Relaxed structures from a DFT study of the step SiHCl3(g) → SiCl3* + H* (at two bonded surface atoms (bare Si and bare Si)) on otherwise H-covered Si(110)

They can include metastable forms, forms that only their symmetry keeps from distorting, and reference structures, such as a clean host or a free molecule. Many lattices were held, and may come from another functional. Learned potentials proposed many of the starting structures, and made any amorphous part.

A slab (3 Cl, 23 H and 61 Si atoms), relaxed in r2SCAN+rVV10 with the first 24 atoms held:
87
Lattice="11.5311 0 0 0 10.8716 0 0 0 22" pbc="T T F"
H 0 0.499 4.75
H 3.844 0.499 4.75
H 7.687 0.499 4.75
H 1.922 3.578 4.75
H 5.766 3.578 4.75
H 9.609 3.578 4.75
H 0 5.934 4.75
H 3.844 5.934 4.75
H 7.687 5.934 4.75
H 1.922 9.014 4.75
H 5.766 9.014 4.75
H 9.609 9.014 4.75
Si 0 1.359 5.967
Si 3.844 1.359 5.967
Si 7.687 1.359 5.967
Si 1.922 2.718 5.967
Si 5.766 2.718 5.967
Si 9.609 2.718 5.967
Si 0 6.795 5.967
Si 3.844 6.795 5.967
Si 7.687 6.795 5.967
Si 1.922 8.154 5.967
Si 5.766 8.154 5.967
Si 9.609 8.154 5.967
Si 3.847 0 7.876
Si 7.684 0.001 7.876
Si 1.923 4.079 7.876
Si 5.765 4.074 7.898
Si 9.608 4.079 7.876
Si 0 5.433 7.877
Si 3.846 5.433 7.875
Si 7.685 5.433 7.875
Si 1.924 9.513 7.878
Si 5.766 9.511 7.881
Si 9.607 9.513 7.879
Si 0 10.868 7.876
Si 0 1.368 9.783
Si 3.849 1.363 9.791
Si 7.682 1.363 9.791
Si 1.924 2.718 9.79
Si 5.765 2.727 9.844
Si 9.607 2.719 9.791
Si 0 6.791 9.795
Si 3.847 6.788 9.791
Si 7.684 6.787 9.791
Si 1.923 8.147 9.792
Si 5.766 8.148 9.799
Si 9.608 8.148 9.793
Si 0 0.014 11.695
Si 1.921 4.069 11.712
Si 9.61 4.07 11.713
Si 0 5.432 11.715
Si 3.834 5.438 11.716
Si 7.696 5.437 11.716
Si 1.915 9.526 11.695
Si 5.766 9.493 11.728
Si 9.615 9.526 11.695
Si 3.849 10.864 11.694
Si 7.681 10.865 11.694
Si 5.765 4.089 11.799
Si 3.832 1.333 13.616
Si 7.699 1.334 13.617
Si 0 1.362 13.616
Si 1.923 2.701 13.62
Si 9.608 2.701 13.621
Si 0 6.816 13.614
Si 3.807 6.818 13.607
Si 7.723 6.817 13.607
Si 5.765 8.115 13.647
Si 1.907 8.174 13.604
Si 9.624 8.174 13.604
Si 5.765 2.674 13.721
H 3.811 0.41 14.787
H 7.719 0.41 14.787
H 0 0.481 14.823
H 1.92 3.583 14.824
H 9.611 3.582 14.826
H 3.707 5.922 14.792
H 7.824 5.921 14.793
H 0 5.958 14.837
H 1.907 9.041 14.82
H 9.624 9.04 14.821
H 5.765 8.992 14.857
Si 5.762 3.386 16.006
Cl 5.766 5.36 16.551
Cl 4.115 2.585 16.933
Cl 7.401 2.576 16.937

A slab (3 Cl, 23 H and 61 Si atoms), relaxed in rev-vdW-DF2 with the first 24 atoms held:
87
Lattice="11.5311 0 0 0 10.8716 0 0 0 22" pbc="T T F"
H 0 0.499 4.75
H 3.844 0.499 4.75
H 7.687 0.499 4.75
H 1.922 3.578 4.75
H 5.766 3.578 4.75
H 9.609 3.578 4.75
H 0 5.934 4.75
H 3.844 5.934 4.75
H 7.687 5.934 4.75
H 1.922 9.014 4.75
H 5.766 9.014 4.75
H 9.609 9.014 4.75
Si 0 1.359 5.967
Si 3.844 1.359 5.967
Si 7.687 1.359 5.967
Si 1.922 2.718 5.967
Si 5.766 2.718 5.967
Si 9.609 2.718 5.967
Si 0 6.795 5.967
Si 3.844 6.795 5.967
Si 7.687 6.795 5.967
Si 1.922 8.154 5.967
Si 5.766 8.154 5.967
Si 9.609 8.154 5.967
Si 0 0 7.889
Si 3.848 0.004 7.889
Si 7.683 0.004 7.889
Si 1.923 4.076 7.889
Si 5.765 4.07 7.911
Si 9.608 4.076 7.889
Si 0 5.436 7.89
Si 3.846 5.436 7.888
Si 7.685 5.436 7.887
Si 1.924 9.51 7.892
Si 5.765 9.508 7.894
Si 9.607 9.51 7.892
Si 0 1.367 9.807
Si 3.849 1.361 9.816
Si 7.682 1.361 9.816
Si 1.924 2.721 9.815
Si 9.607 2.721 9.815
Si 0 6.788 9.82
Si 3.847 6.785 9.815
Si 7.684 6.785 9.815
Si 1.922 8.15 9.818
Si 9.608 8.15 9.818
Si 5.765 8.15 9.824
Si 5.765 2.73 9.869
Si 0 0.02 11.733
Si 1.92 4.066 11.749
Si 9.611 4.066 11.75
Si 1.915 9.523 11.732
Si 9.616 9.523 11.732
Si 3.85 10.867 11.73
Si 7.681 10.867 11.73
Si 5.765 4.089 11.833
Si 0 5.436 11.753
Si 3.833 5.442 11.753
Si 7.698 5.442 11.753
Si 5.765 9.488 11.766
Si 3.83 1.327 13.67
Si 7.701 1.327 13.67
Si 0 1.359 13.672
Si 1.923 2.706 13.676
Si 9.607 2.706 13.676
Si 0 6.813 13.669
Si 3.807 6.814 13.661
Si 7.724 6.814 13.661
Si 5.765 8.12 13.702
Si 1.907 8.181 13.659
Si 9.623 8.181 13.659
Si 5.765 2.674 13.765
H 3.813 0.386 14.843
H 7.717 0.385 14.842
H 3.707 5.899 14.848
H 7.824 5.899 14.847
H 0 0.458 14.88
H 1.921 3.607 14.881
H 9.609 3.607 14.882
H 0 5.935 14.894
H 5.765 9.016 14.914
H 1.908 9.067 14.878
H 9.623 9.067 14.878
Si 5.766 3.391 16.059
Cl 5.766 5.373 16.638
Cl 4.11 2.567 16.99
Cl 7.423 2.567 16.988

A slab (3 Cl, 23 H and 61 Si atoms), relaxed in PBEsol with the first 24 atoms held:
87
Lattice="11.5311 0 0 0 10.8716 0 0 0 22" pbc="T T F"
H 0 0.499 4.75
H 3.844 0.499 4.75
H 7.687 0.499 4.75
H 1.922 3.578 4.75
H 5.766 3.578 4.75
H 9.609 3.578 4.75
H 0 5.934 4.75
H 3.844 5.934 4.75
H 7.687 5.934 4.75
H 1.922 9.014 4.75
H 5.766 9.014 4.75
H 9.609 9.014 4.75
Si 0 1.359 5.967
Si 3.844 1.359 5.967
Si 7.687 1.359 5.967
Si 1.922 2.718 5.967
Si 5.766 2.718 5.967
Si 9.609 2.718 5.967
Si 0 6.795 5.967
Si 3.844 6.795 5.967
Si 7.687 6.795 5.967
Si 1.922 8.154 5.967
Si 5.766 8.154 5.967
Si 9.609 8.154 5.967
Si 3.847 0.001 7.877
Si 7.684 0.001 7.877
Si 1.923 4.079 7.876
Si 5.765 4.073 7.898
Si 9.608 4.079 7.876
Si 0 5.434 7.877
Si 3.846 5.433 7.875
Si 7.685 5.433 7.875
Si 1.924 9.513 7.879
Si 5.766 9.511 7.881
Si 9.607 9.513 7.879
Si 0 10.868 7.876
Si 0 1.369 9.782
Si 3.849 1.364 9.791
Si 7.682 1.364 9.791
Si 1.924 2.719 9.791
Si 5.765 2.729 9.845
Si 9.607 2.72 9.791
Si 0 6.791 9.795
Si 3.847 6.787 9.791
Si 7.683 6.787 9.791
Si 1.923 8.147 9.793
Si 5.766 8.148 9.798
Si 9.608 8.147 9.793
Si 0 0.015 11.695
Si 1.92 4.07 11.713
Si 9.61 4.07 11.714
Si 0 5.433 11.716
Si 3.834 5.439 11.718
Si 7.697 5.439 11.718
Si 1.915 9.526 11.695
Si 5.765 9.495 11.725
Si 9.615 9.526 11.695
Si 3.849 10.865 11.693
Si 7.682 10.866 11.693
Si 5.765 4.09 11.798
Si 3.83 1.332 13.618
Si 7.7 1.333 13.618
Si 0 1.362 13.615
Si 1.923 2.701 13.621
Si 9.607 2.701 13.622
Si 0 6.816 13.614
Si 3.811 6.82 13.609
Si 7.72 6.82 13.609
Si 5.766 8.12 13.64
Si 1.907 8.174 13.605
Si 9.624 8.174 13.605
Si 5.765 2.669 13.712
H 3.81 0.405 14.803
H 7.72 0.405 14.803
H 0 0.472 14.832
H 1.923 3.587 14.839
H 9.607 3.586 14.841
H 0 5.95 14.848
H 3.729 5.923 14.813
H 7.803 5.923 14.813
H 1.906 9.051 14.832
H 9.625 9.051 14.832
H 5.765 9.007 14.86
Si 5.762 3.367 15.997
Cl 5.77 5.343 16.555
Cl 7.403 2.544 16.929
Cl 4.109 2.562 16.922
